Relaxed surfaces of YMoC2 (Pnma)

Miller indices refer to the conventional cell with roughly a = 5.7 Å, b = 3.4 Å, c = 10.8 Å. A slab's termination, or an adsorbate's site, needn't be the most stable one. Unless it was free, the lattice is the bulk crystal's, which may come from another functional.

A (101) slab with H added as an adsorbate (C32HMo16Y16), relaxed in RPBE with the first 32 atoms held:
65
Lattice="6.8388 0 0 0 12.2469 0 0 0 24.911" pbc="T T F"
Y 2.565 2.075 6.608
Y 5.984 2.075 6.608
Y 0.855 8.954 7.019
Y 4.274 8.954 7.019
C 2.565 10.87 7.257
C 5.984 10.87 7.257
C 2.565 7.463 7.518
C 5.984 7.463 7.518
C 2.565 4.042 7.759
C 5.984 4.042 7.759
Mo 0.855 11.772 7.934
Mo 4.274 11.772 7.934
C 0.855 1.51 8.029
C 4.274 1.51 8.029
Mo 2.565 5.854 8.73
Mo 5.984 5.854 8.73
Mo 0.855 3.589 8.83
Mo 4.274 3.589 8.83
C 2.565 8.159 8.764
C 5.984 8.159 8.764
Mo 2.565 10.11 9.684
Mo 5.984 10.11 9.684
C 0.855 5.496 9.832
C 4.274 5.496 9.832
C 0.855 11.426 9.904
C 4.274 11.426 9.904
Y 2.565 1.154 10.123
Y 5.984 1.154 10.123
C 0.855 2.807 10.805
C 4.274 2.807 10.805
Y 0.855 7.68 10.839
Y 4.274 7.68 10.839
Y 2.565 4.568 11.574
Y 5.984 4.571 11.573
C 2.565 9.436 11.598
C 5.984 9.443 11.617
Y 0.856 11.091 12.29
Y 4.273 11.091 12.29
C 2.565 0.829 12.502
C 5.984 0.814 12.511
C 2.565 6.748 12.582
C 5.984 6.755 12.586
Mo 0.849 2.14 12.724
Mo 4.28 2.141 12.724
C 0.854 4.086 13.647
C 4.275 4.086 13.647
Mo 2.565 8.658 13.574
Mo 5.984 8.669 13.6
Mo 0.852 6.397 13.684
Mo 4.277 6.397 13.684
C 2.565 10.742 14.332
C 5.984 10.743 14.416
Mo 2.565 0.47 14.463
Mo 5.984 0.455 14.486
C 0.86 8.21 14.648
C 4.269 8.21 14.649
C 0.851 4.781 14.893
C 4.277 4.781 14.893
C 0.859 1.361 15.151
C 4.27 1.361 15.151
Y 2.564 3.29 15.386
Y 5.984 3.284 15.387
Y 0.933 10.167 15.848
Y 4.196 10.167 15.848
H 2.565 10.163 17.416
